Relaxed crystal structures

K2ZnSnSe4 (I-42m), relaxed in HSE06:
{"group": "I-42m", "cell": {"a": 8.166, "c": 6.747}, "sites": [["K", "4c", 0, 0.5, 0], ["Zn", "2a", 0, 0, 0], ["Sn", "2b", 0, 0, 0.5], ["Se", "8i", 0.1639, 0.1639, 0.2487]]}

Tl2ZnSnSe4 (I-42m), relaxed in HSE06:
{"group": "I-42m", "cell": {"a": 8.199, "c": 6.678}, "sites": [["Tl", "4c", 0, 0.5, 0], ["Zn", "2a", 0, 0, 0], ["Sn", "2b", 0, 0, 0.5], ["Se", "8i", 0.1643, 0.1643, 0.2477]]}

Na2ZnSnSe4 (I-4), relaxed in HSE06:
{"group": "I-4", "cell": {"a": 6.669, "c": 10.37}, "sites": [["Na", "2a", 0, 0, 0], ["Na", "2c", 0, 0.5, 0.25], ["Zn", "2b", 0, 0, 0.5], ["Sn", "2d", 0, 0.5, 0.75], ["Se", "8g", 0.2006, 0.2508, 0.6182]]}

Tl2ZnSnTe4 (I-42m), relaxed in HSE06:
{"group": "I-42m", "cell": {"a": 8.621, "c": 7.054}, "sites": [["Tl", "4c", 0, 0.5, 0], ["Zn", "2a", 0, 0, 0], ["Sn", "2b", 0, 0, 0.5], ["Te", "8i", 0.172, 0.172, 0.2445]]}

K2ZnSiTe4 (I-42m), relaxed in HSE06:
{"group": "I-42m", "cell": {"a": 8.647, "c": 6.967}, "sites": [["K", "4c", 0, 0.5, 0], ["Zn", "2a", 0, 0, 0], ["Si", "2b", 0, 0, 0.5], ["Te", "8i", 0.1596, 0.1596, 0.2689]]}

Li2ZnSiTe4 (I-42m), relaxed in HSE06:
{"group": "I-42m", "cell": {"a": 6.002, "c": 12.835}, "sites": [["Li", "4d", 0, 0.5, 0.25], ["Zn", "2a", 0, 0, 0], ["Si", "2b", 0, 0, 0.5], ["Te", "8i", 0.2373, 0.2373, 0.3817]]}

Rb2ZnSnS4 (I-4), relaxed in HSE06:
{"group": "I-4", "cell": {"a": 7.255, "c": 8.826}, "sites": [["Rb", "2a", 0, 0, 0], ["Rb", "2c", 0, 0.5, 0.25], ["Zn", "2b", 0, 0, 0.5], ["Sn", "2d", 0, 0.5, 0.75], ["S", "8g", 0.1485, 0.2555, 0.6126]]}

Na2ZnSiS4 (I-4), relaxed in HSE06:
{"group": "I-4", "cell": {"a": 6.252, "c": 9.192}, "sites": [["Na", "2a", 0, 0, 0], ["Na", "2c", 0, 0.5, 0.25], ["Zn", "2b", 0, 0, 0.5], ["Si", "2d", 0, 0.5, 0.75], ["S", "8g", 0.178, 0.2725, 0.6272]]}
